Relaxed structures from a DFT study of these cases:
- cleavage on the (110) plane of NaCl (Fm-3m)
- the (110) surface of NaCl (Fm-3m)

They can include metastable forms, forms that only their symmetry keeps from distorting, and reference structures, such as a clean host or a free molecule. Many lattices were held, and may come from another functional. Learned potentials proposed many of the starting structures, and made any amorphous part.

A slab (8 Cl and 8 Na atoms), relaxed in r2SCAN with the first 4 atoms held:
16
Lattice="3.9578 0 0 0 5.5972 0 0 0 26.4" pbc="T T F"
Cl 1.978 0.001 12.184
Na 1.978 2.8 12.184
Na 3.957 0.001 14.163
Cl 3.957 2.8 14.163
Cl 0.003 2.775 6.249
Na 3.952 5.573 6.42
Na 1.98 2.772 8.147
Cl 1.975 5.572 8.238
Cl 0 2.786 10.204
Na 3.956 5.581 10.233
Cl 1.976 0.015 16.143
Na 1.978 2.817 16.114
Cl 0.001 2.826 18.109
Na 3.954 0.029 18.2
Na 1.983 2.826 19.927
Cl 1.973 0.027 20.098

A slab (16 Cl and 16 Na atoms), relaxed in r2SCAN with the first 8 atoms held:
32
Lattice="0 5.5972 0 -7.9157 0 0 0 0 26.4" pbc="T T F"
Cl -5.937 0 12.187
Cl -1.979 0 12.187
Na -5.937 2.799 12.187
Na -1.979 2.799 12.187
Na -3.958 0 14.166
Na 0 0 14.166
Cl -3.958 2.799 14.166
Cl 0 2.799 14.166
Cl -3.958 2.799 6.252
Cl 0 2.799 6.252
Na -3.958 0 6.425
Na 0 0 6.425
Cl -5.937 0 8.247
Cl -1.979 0 8.247
Na -5.937 2.799 8.154
Na -1.979 2.799 8.154
Na -3.958 0 10.239
Na 0 0 10.239
Cl -3.958 2.799 10.204
Cl 0 2.799 10.204
Cl -5.937 0 16.148
Cl -1.979 0 16.148
Na -5.937 2.799 16.113
Na -1.979 2.799 16.113
Cl -3.958 2.799 18.106
Cl 0 2.799 18.106
Na -3.958 0 18.199
Na 0 0 18.199
Na -5.937 2.799 19.927
Na -1.979 2.799 19.927
Cl -5.937 0 20.1
Cl -1.979 0 20.1

A slab (16 Cl and 16 Na atoms), relaxed in r2SCAN with the first 12 atoms held:
32
Lattice="0 5.5972 0 -7.9157 0 0 0 0 28.3" pbc="T T F"
Cl -5.937 0 12.187
Cl -1.979 0 12.187
Na -5.937 2.798 12.187
Na -1.979 2.798 12.187
Na -3.958 0 14.165
Na 0 0 14.165
Cl -3.958 2.798 14.165
Cl 0 2.798 14.165
Cl -5.937 0 16.144
Cl -1.979 0 16.144
Na -5.937 2.798 16.144
Na -1.979 2.798 16.144
Cl -3.958 2.771 6.274
Na -3.958 5.569 6.449
Cl -5.929 5.572 8.249
Cl -1.988 5.572 8.249
Na -5.816 2.771 8.277
Na -2.101 2.771 8.277
Cl 0 2.78 10.125
Na -3.958 5.575 10.22
Na 0 5.574 10.156
Cl -3.958 2.781 10.272
Na 0 0.022 18.132
Cl 0 2.816 18.067
Na -3.958 0.02 18.18
Cl -3.958 2.816 18.209
Cl -5.943 0.024 20.096
Cl -1.974 0.024 20.096
Na -6.052 2.825 20.06
Na -1.864 2.825 20.06
Na 0 0.028 21.901
Cl 0 2.825 22.064
